Relaxed structures from a DFT study of Ge on In's site at the intrinsic stacking fault on (111) in InSb (F-43m)

They can include metastable forms, forms that only their symmetry keeps from distorting, and reference structures, such as a clean host or a free molecule. Many lattices were held, and may come from another functional. Learned potentials proposed many of the starting structures, and made any amorphous part.

A periodic cell with the fault and a point defect at one site (1 Ge, 59 In and 60 Sb atoms, charge +1), relaxed in r2SCAN:
120
Lattice="13.928 -8.0413 0 0 16.0826 0 0 0 18.9736" pbc="T T T"
In 11.602 -4.021 0.007
In 13.926 0.003 0.007
In 11.609 4.02 0.007
In 9.286 8.045 0.007
In 2.319 12.059 0.007
In 6.965 12.06 0.006
Sb 6.965 -4.016 2.847
Sb 11.608 -4.025 2.848
Sb 0.005 0.003 2.813
Sb 4.641 -0.006 2.819
Sb 9.277 0.004 2.814
Sb 2.315 4.023 2.819
Sb 6.969 4.024 2.817
Sb 11.603 4.016 2.848
Sb 0.004 8.04 2.848
Sb 4.642 8.033 2.814
Sb 9.28 8.041 2.848
Sb 2.318 12.066 2.847
In 4.643 2.681 3.718
In 9.284 -5.36 3.788
In 2.318 -1.33 3.781
In 6.965 -1.329 3.781
In 11.599 -1.336 3.766
In 0.007 2.673 3.781
In 9.277 2.674 3.781
In 2.331 6.697 3.781
In 6.954 6.698 3.78
In 11.612 6.705 3.766
In 0 10.721 3.788
In 4.642 10.714 3.766
Sb 9.285 -5.361 6.634
Sb 2.321 -1.328 6.634
Sb 6.963 -1.327 6.634
Sb 11.6 -1.337 6.613
Sb 0.01 2.674 6.634
Sb 4.642 2.681 6.564
Sb 9.274 2.674 6.634
Sb 2.332 6.695 6.634
Sb 6.953 6.695 6.633
Sb 11.613 6.705 6.613
Sb 0 10.722 6.634
Sb 4.642 10.714 6.612
In 9.29 5.364 7.55
In 4.643 13.397 7.55
In 11.61 -6.702 7.572
In 9.285 -2.676 7.572
In 13.924 -2.677 7.55
In 11.603 1.339 7.572
In 2.356 1.361 7.568
In 6.929 1.361 7.569
In 4.643 5.321 7.569
In 2.325 9.379 7.572
In 6.961 9.379 7.572
In 0 13.407 7.572
Sb 11.643 -6.688 10.428
Sb 9.255 -2.654 10.428
Sb 13.902 -2.666 10.407
Sb 11.567 1.353 10.428
Sb 9.309 5.375 10.407
Sb 2.328 9.343 10.428
Sb 6.955 9.343 10.428
Sb 0.029 13.428 10.428
Sb 4.641 13.374 10.407
Sb 2.432 1.405 10.468
Sb 6.85 1.405 10.468
Sb 4.641 5.232 10.468
In 2.369 -1.337 11.4
In 6.913 -1.337 11.399
In 11.585 -1.329 11.389
In 0.026 2.721 11.399
Ge 4.64 2.681 11.37
In 9.255 2.721 11.399
In 13.926 2.68 11.372
In 2.298 6.657 11.399
In 6.984 6.656 11.398
In 11.625 6.712 11.388
In 4.64 10.699 11.388
In 9.283 10.721 11.372
Sb 4.642 2.681 14.095
Sb 9.285 -5.361 14.227
Sb 13.916 -5.351 14.243
Sb 6.962 -1.355 14.243
Sb 11.605 -1.339 14.238
Sb 9.298 2.691 14.242
Sb 2.307 6.708 14.242
Sb 6.979 6.708 14.242
Sb 11.608 6.703 14.238
Sb -0.001 10.723 14.227
Sb 4.642 10.721 14.238
Sb 2.323 14.728 14.243
In 2.311 1.335 15.132
In 6.975 1.336 15.13
In 4.643 5.374 15.13
In 9.294 -2.688 15.188
In 13.921 -2.675 15.199
In 11.618 1.337 15.188
In 9.294 5.366 15.198
In 13.92 5.354 15.188
In 2.319 9.394 15.188
In 6.966 9.394 15.188
In 11.596 9.379 15.188
In 4.643 13.394 15.199
Sb 11.605 -6.698 18.028
Sb 9.282 -2.682 18.028
Sb 13.919 -2.676 18.034
Sb 11.606 1.343 18.028
Sb 2.341 1.352 17.982
Sb 6.942 1.352 17.981
Sb 4.641 5.337 17.981
Sb 9.293 5.366 18.034
Sb 2.318 9.38 18.028
Sb 6.966 9.38 18.028
Sb 0.001 13.4 18.028
Sb 4.642 13.393 18.034
In 0.014 0.008 18.94
In 9.27 0.009 18.94
In 6.967 4.023 18.95
In 4.642 8.024 18.94
In 4.642 -0.005 18.952
In 2.316 4.023 18.952

A periodic cell with the fault and a point defect at one site (1 Ge, 59 In and 60 Sb atoms, charge +1), relaxed in r2SCAN:
120
Lattice="13.928 -8.0413 0 0 16.0826 0 0 0 18.9736" pbc="T T T"
In 11.623 -4.03 0.016
In 6.947 4.012 0.016
In 2.321 12.082 0.016
Sb 6.971 -4.025 2.826
Sb 4.654 -0.007 2.816
Sb 9.293 -0.003 2.827
Sb 2.321 4.035 2.816
Sb 11.599 4.016 2.827
Sb 9.276 8.038 2.827
Sb 13.915 8.035 2.816
Sb -0.001 8.051 2.826
Sb 4.644 8.05 2.827
Sb 11.63 -4.033 2.868
Sb 6.94 4.007 2.869
Sb 2.321 12.09 2.868
In 2.321 -1.291 3.776
In 6.976 -1.347 3.76
In 11.616 -1.34 3.777
In 0.042 2.657 3.775
In 4.6 2.656 3.776
In 9.28 2.674 3.778
In 13.925 2.689 3.777
In 2.321 6.716 3.761
In 6.955 6.7 3.778
In 11.594 6.695 3.761
In 4.647 10.73 3.777
In 9.291 10.716 3.777
Sb 9.318 -5.375 6.622
Sb 6.983 -1.352 6.604
Sb 11.634 -1.361 6.622
Sb 9.251 2.666 6.623
Sb 2.32 6.725 6.604
Sb 6.934 6.679 6.623
Sb 11.585 6.689 6.604
Sb 0.004 10.758 6.622
Sb 4.638 10.757 6.622
Sb 2.32 -1.214 6.663
Sb 0.108 2.617 6.663
Sb 4.532 2.617 6.663
In 9.303 -2.69 7.575
In 4.661 -2.639 7.592
Ge 2.321 1.341 7.567
In 6.937 1.303 7.593
In 11.607 1.341 7.573
In 0.045 5.356 7.592
In 4.596 5.357 7.593
In 9.266 5.35 7.575
In 13.908 5.403 7.593
In 11.633 9.344 7.593
In 2.321 9.403 7.575
In 6.964 9.381 7.573
Sb 2.32 1.34 10.295
Sb 4.656 -2.687 10.435
Sb 9.283 -2.68 10.425
Sb 6.975 1.329 10.436
Sb 11.605 1.34 10.426
Sb 0 5.377 10.435
Sb 4.639 5.376 10.436
Sb 9.285 5.361 10.425
Sb 13.912 5.354 10.436
Sb 2.32 9.38 10.425
Sb 6.962 9.381 10.426
Sb 11.592 9.372 10.436
In 13.915 -5.354 11.33
In 4.652 2.686 11.33
In 2.32 14.729 11.33
In 9.274 -5.354 11.385
In 6.97 -1.346 11.402
In 11.594 -1.337 11.384
In 9.292 2.687 11.385
In 2.319 6.709 11.401
In 6.973 6.704 11.385
In 11.597 6.696 11.401
In 0 10.709 11.385
In 4.639 10.709 11.384
Sb 9.287 -5.361 14.235
Sb 2.322 -1.321 14.194
Sb 11.608 -1.341 14.235
Sb 0.016 2.672 14.194
Sb 4.626 2.671 14.194
Sb 9.285 2.681 14.235
Sb 2.322 6.711 14.25
Sb 6.963 6.701 14.235
Sb 11.599 6.697 14.25
Sb 0.001 10.724 14.235
Sb 4.642 10.723 14.235
Sb 6.972 -1.343 14.25
In 11.617 -6.696 15.163
In 4.635 -2.674 15.163
In 9.296 -2.686 15.194
In 2.321 1.341 15.179
In 6.956 1.347 15.164
In 11.608 1.341 15.179
In 0.001 5.352 15.163
In 4.644 5.351 15.163
In 9.275 5.356 15.194
In 2.322 9.394 15.194
In 6.965 9.383 15.179
In 0.009 13.409 15.163
Sb 11.607 -6.697 18.012
Sb 9.299 -2.688 18.038
Sb 13.925 -2.682 18.011
Sb 2.321 1.341 18.018
Sb 6.963 1.344 18.012
Sb 11.606 1.341 18.019
Sb 4.645 5.359 18.012
Sb 9.271 5.353 18.039
Sb 2.321 9.398 18.038
Sb 6.963 9.382 18.019
Sb 0.003 13.401 18.012
Sb 4.639 13.401 18.011
In 4.646 -0.002 18.944
In 2.321 4.026 18.944
In 13.925 8.04 18.943
In 6.965 -4.02 18.956
In 9.285 0 18.957
In 11.605 4.022 18.958
In 0 8.043 18.956
In 4.642 8.043 18.957
In 9.285 8.041 18.957

A periodic cell with the fault and a point defect at one site (1 Ge, 59 In and 60 Sb atoms, charge +1), relaxed in r2SCAN:
120
Lattice="13.928 -8.0413 0 0 16.0826 0 0 0 18.9736" pbc="T T T"
In 11.596 -4.016 0.005
In 9.295 -0.004 0.005
In 13.925 0.01 0.004
In 6.971 4.026 0.004
In 11.596 4.013 0.005
In 9.272 8.037 0.005
In 4.643 8.053 0.005
In 2.319 12.052 0.005
In 6.971 12.055 0.004
Sb 6.96 -4.02 2.841
Sb 11.599 -4.017 2.84
Sb 0.017 0.011 2.795
Sb 4.621 0.011 2.794
Sb 9.283 0.002 2.842
Sb 13.926 -0.002 2.841
Sb 2.32 3.998 2.794
Sb 6.968 4.024 2.839
Sb 11.607 4.021 2.842
Sb 4.642 8.04 2.842
Sb 9.284 8.044 2.842
Sb 2.32 12.055 2.84
In 9.282 -5.36 3.788
In 13.923 -5.359 3.761
In 6.947 -1.33 3.76
In 11.605 -1.338 3.789
In 4.645 2.683 3.761
In 9.285 2.681 3.788
In 13.926 2.679 3.789
In 2.32 6.683 3.76
In 6.964 6.702 3.788
In 11.621 6.71 3.761
In 4.643 10.721 3.789
In 2.32 14.738 3.761
Sb 13.922 -5.359 6.603
Sb 6.951 -1.334 6.613
Sb 11.608 -1.341 6.632
Sb 4.646 2.683 6.604
Sb 9.281 2.678 6.631
Sb 13.925 2.683 6.631
Sb 2.319 6.689 6.612
Sb 6.96 6.7 6.631
Sb 11.615 6.707 6.613
Sb 4.641 10.724 6.632
Sb 9.285 10.719 6.631
Sb 2.32 14.737 6.604
In 2.32 1.341 7.512
In 11.613 -6.7 7.576
In 4.636 -2.674 7.576
In 9.277 -2.677 7.559
In 6.955 1.342 7.576
In 11.605 1.34 7.577
In 0.001 5.353 7.576
In 4.638 5.354 7.576
In 9.29 5.365 7.56
In 2.319 9.374 7.559
In 6.962 9.381 7.577
In 0.004 13.409 7.576
Sb 11.615 -6.694 10.44
Sb 4.63 -2.674 10.44
Sb 9.281 -2.678 10.417
Sb 13.926 -2.693 10.44
Sb 2.32 1.341 10.37
Sb 6.952 1.348 10.44
Sb 11.605 1.341 10.434
Sb 4.642 5.348 10.44
Sb 9.287 5.363 10.418
Sb 2.32 9.378 10.417
Sb 6.963 9.381 10.434
Sb 0.01 13.408 10.44
In 9.285 -5.355 11.375
In 2.319 -1.3 11.377
In 6.961 -1.339 11.366
In 11.602 -1.344 11.374
In 0.032 2.66 11.376
In 4.606 2.661 11.377
In 9.281 2.685 11.375
In 2.319 6.7 11.366
In 6.965 6.697 11.375
In 11.606 6.702 11.366
In 0.003 10.721 11.375
In 4.636 10.721 11.374
Sb 9.32 -5.371 14.231
Sb 6.985 -1.351 14.222
Sb 11.633 -1.363 14.231
Sb 9.251 2.67 14.232
Sb 2.321 6.726 14.222
Sb 6.936 6.678 14.232
Sb 11.585 6.689 14.222
Sb 0.008 10.758 14.231
Sb 4.635 10.758 14.231
Sb 2.321 -1.211 14.275
Sb 0.111 2.617 14.275
Sb 4.531 2.617 14.275
In 9.305 -2.69 15.188
In 4.66 -2.639 15.2
Ge 2.321 1.341 15.176
In 6.938 1.306 15.2
In 11.607 1.342 15.174
In 0.043 5.357 15.2
In 4.6 5.357 15.2
In 9.265 5.351 15.188
In 13.911 5.402 15.199
In 11.633 9.348 15.199
In 2.322 9.404 15.188
In 6.964 9.384 15.174
Sb 2.318 1.339 17.885
Sb 9.281 -2.679 18.026
Sb 13.914 -2.673 18.031
Sb 6.975 1.346 18.032
Sb 11.605 1.34 18.018
Sb 13.924 5.346 18.031
Sb 4.652 5.369 18.032
Sb 9.286 5.362 18.026
Sb 2.32 9.379 18.026
Sb 6.962 9.382 18.018
Sb 11.591 9.387 18.031
Sb 4.642 13.388 18.031
In 4.652 -0.007 18.92
In 2.32 4.033 18.92
In 13.913 8.034 18.921

A periodic cell with the fault and a point defect at one site (1 Ge, 59 In and 60 Sb atoms, charge +1), relaxed in r2SCAN:
120
Lattice="13.928 -8.0413 0 0 16.0826 0 0 0 18.9736" pbc="T T T"
Sb 6.96 -3.987 2.831
Sb 11.638 -4.033 2.832
Sb 9.304 -0.011 2.821
Sb 11.575 4.007 2.832
Sb 0.027 8.021 2.831
Sb 9.258 8.021 2.832
Sb 13.908 8.03 2.821
Sb 4.642 8.063 2.821
Sb 2.326 12.096 2.832
Sb 4.642 0.125 2.878
Sb 2.429 3.958 2.878
Sb 6.856 3.958 2.877
In 9.286 -5.36 3.779
In 11.627 -1.35 3.78
In 2.305 -1.302 3.799
In 6.98 -1.302 3.798
In 0.025 2.647 3.799
In 9.261 2.647 3.799
Ge 4.643 2.681 3.781
In 2.362 6.696 3.799
In 6.923 6.697 3.799
In 11.588 6.69 3.781
In 0.001 10.722 3.779
In 4.644 10.744 3.78
Sb 4.643 2.68 6.491
Sb 9.285 -5.36 6.623
Sb 13.914 -5.356 6.63
Sb 6.967 -1.354 6.63
Sb 11.607 -1.34 6.619
Sb 9.299 2.685 6.63
Sb 2.311 6.711 6.63
Sb 6.975 6.711 6.631
Sb 11.607 6.702 6.62
Sb 0.001 10.722 6.623
Sb 4.643 10.723 6.619
Sb 2.318 14.729 6.63
In 2.309 1.334 7.527
In 6.977 1.334 7.526
In 4.643 5.375 7.526
In 9.298 -2.684 7.583
In 13.922 -2.676 7.58
In 11.618 1.333 7.583
In 9.293 5.366 7.58
In 13.916 5.356 7.583
In 2.325 9.395 7.583
In 6.963 9.395 7.583
In 11.596 9.375 7.583
In 4.643 13.395 7.58
Sb 4.642 -2.681 10.428
Sb 9.288 -2.678 10.433
Sb 13.927 -2.68 10.428
Sb 6.947 1.349 10.39
Sb 11.605 1.337 10.434
Sb 2.338 1.35 10.391
Sb 4.642 5.342 10.39
Sb 9.285 5.361 10.428
Sb 13.925 5.363 10.434
Sb 2.324 9.383 10.434
Sb 6.96 9.383 10.434
Sb 11.606 9.378 10.434
In 9.284 -5.361 11.38
In 2.322 -1.33 11.361
In 6.961 -1.331 11.361
In 11.61 -1.343 11.392
In 0.008 2.677 11.361
In 4.642 2.681 11.382
In 9.274 2.677 11.361
In 2.327 6.694 11.361
In 6.955 6.694 11.362
In 11.602 6.699 11.392
In -0.001 10.721 11.379
In 4.642 10.726 11.392
Sb 9.286 -5.36 14.232
Sb 2.318 -1.338 14.221
Sb 6.968 -1.337 14.221
Sb 11.623 -1.35 14.248
Sb 0 2.676 14.221
Sb 4.642 2.681 14.232
Sb 9.286 2.676 14.221
Sb 2.325 6.703 14.221
Sb 6.96 6.704 14.221
Sb 11.59 6.692 14.248
Sb 0.001 10.723 14.232
Sb 4.642 10.741 14.248
In 4.643 -2.655 15.192
In 9.289 -2.68 15.171
In 2.318 1.339 15.162
In 6.967 1.339 15.162
In 11.61 1.337 15.171
In 0.022 5.349 15.192
In 9.263 5.349 15.191
In 4.643 5.365 15.162
In 13.924 5.362 15.171
In 2.324 9.385 15.171
In 6.962 9.387 15.171
In 11.606 9.378 15.171
Sb 9.292 -2.686 18.017
Sb 2.309 1.333 18.01
Sb 6.977 1.333 18.009
Sb 11.614 1.336 18.016
Sb 4.643 5.376 18.009
Sb 13.919 5.356 18.016
Sb 2.32 9.391 18.016
Sb 6.964 9.39 18.016
Sb 11.598 9.377 18.017
Sb 4.642 -2.651 18.051
Sb 0.025 5.346 18.051
Sb 9.259 5.346 18.05
In 6.966 -4.012 18.963
In 11.613 -4.028 18.964
In 4.643 0.049 18.968
In 9.299 -0.008 18.954
In 2.364 3.997 18.968
In 6.922 3.997 18.967
In 11.599 4.014 18.964
In 0.009 8.039 18.963
In 9.276 8.038 18.964
In 13.915 8.034 18.954
In 4.642 8.057 18.954
In 2.318 12.072 18.964

A periodic cell with the fault and a point defect at one site (1 Ge, 59 In and 60 Sb atoms, charge +1), relaxed in r2SCAN:
120
Lattice="13.928 -8.0413 0 0 16.0826 0 0 0 18.9736" pbc="T T T"
In 11.646 -4.026 0.014
In 4.617 -0.032 0.014
In 2.28 4.016 0.014
In 11.591 4.059 0.014
In 9.31 8.009 0.014
In 2.336 12.099 0.014
Sb 13.926 -8.042 2.696
Sb 6.96 -4.02 2.835
Sb 11.594 -4.013 2.843
Sb 4.654 0.005 2.843
Sb 9.284 0 2.832
Sb 13.926 -0.003 2.835
Sb 2.331 4.028 2.843
Sb 6.965 4.022 2.835
Sb 11.604 4.007 2.843
Sb 4.641 8.041 2.832
Sb 9.271 8.047 2.843
Sb 2.322 12.048 2.843
In 13.927 -5.349 3.733
In 2.331 -1.346 3.733
In 11.594 6.695 3.733
In 9.276 -5.356 3.788
In 6.973 -1.344 3.789
In 11.604 -1.329 3.789
In 4.65 2.685 3.788
In 9.276 2.674 3.789
In 2.321 6.712 3.789
In 6.952 6.697 3.79
In -0.001 10.712 3.788
In 4.651 10.715 3.789
Sb 9.281 -5.359 6.625
Sb 13.927 -5.384 6.584
Sb 2.3 -1.329 6.584
Sb 6.964 -1.337 6.629
Sb 11.601 -1.341 6.629
Sb 4.644 2.682 6.626
Sb 9.286 2.677 6.629
Sb 13.927 2.677 6.625
Sb 2.323 6.7 6.629
Sb 6.961 6.704 6.629
Sb 11.625 6.712 6.584
Sb 4.639 10.719 6.629
In 4.629 -2.673 7.546
In -0.001 5.346 7.546
In 9.297 5.368 7.546
In 11.604 -6.7 7.559
In 9.282 -2.683 7.582
In 2.322 1.341 7.559
In 6.961 1.344 7.583
In 11.609 1.34 7.582
In 4.643 5.358 7.582
In 2.317 9.381 7.582
In 6.964 9.385 7.582
In -0.001 13.401 7.559
Sb 11.607 -6.702 10.414
Sb 4.637 -2.678 10.407
Sb 9.284 -2.688 10.437
Sb 13.926 -2.685 10.407
Sb 2.317 1.339 10.414
Sb 6.955 1.343 10.437
Sb 11.611 1.345 10.437
Sb 4.64 5.353 10.437
Sb 9.288 5.363 10.407
Sb 13.926 5.363 10.414
Sb 2.314 9.386 10.437
Sb 6.969 9.385 10.437
In 9.297 -5.369 11.396
In 13.926 -5.363 11.358
In 6.959 -1.343 11.369
In 11.608 -1.342 11.368
In 4.627 2.672 11.397
In 9.282 2.684 11.369
In 13.926 2.695 11.396
In 2.315 6.699 11.369
In 6.965 6.698 11.368
In 11.606 6.702 11.358
In 4.641 10.725 11.368
In 2.318 14.742 11.358
Sb 2.334 -1.348 14.218
Sb 6.971 -1.346 14.227
Sb 11.608 -1.33 14.226
Sb -0.001 2.696 14.217
Sb 9.276 2.677 14.226
Sb 2.319 6.711 14.227
Sb 6.956 6.695 14.226
Sb 11.593 6.694 14.217
Sb 4.651 10.719 14.226
Sb 9.311 -5.376 14.265
Sb 4.616 2.666 14.265
Sb 0 10.752 14.265
In 11.65 -6.726 15.177
In 4.656 -2.688 15.168
In 9.296 -2.682 15.175
In 2.278 1.316 15.178
In 6.957 1.333 15.175
In 11.604 1.35 15.175
In 0 5.376 15.169
In 4.632 5.36 15.176
In 9.272 5.354 15.168
In 2.324 9.392 15.175
In 6.971 9.374 15.175
In 0 13.453 15.177
Sb 4.661 -2.692 18.012
Sb 9.311 -2.701 18.02
Sb 6.932 1.327 18.02
Sb 11.61 1.374 18.02
Sb 4.615 5.34 18.02
Sb 9.265 5.35 18.012
Sb -0.001 5.383 18.012
Sb 2.316 9.415 18.02
Sb 6.994 9.368 18.02
Sb 11.713 -6.763 18.063
Sb 2.213 1.278 18.064
Sb -0.001 13.527 18.064
In 6.983 -4.032 18.971
Ge 0 0.001 18.963
In 9.285 0.001 18.967
In 6.944 4.01 18.972
In 4.642 8.041 18.967
In 0 8.064 18.971
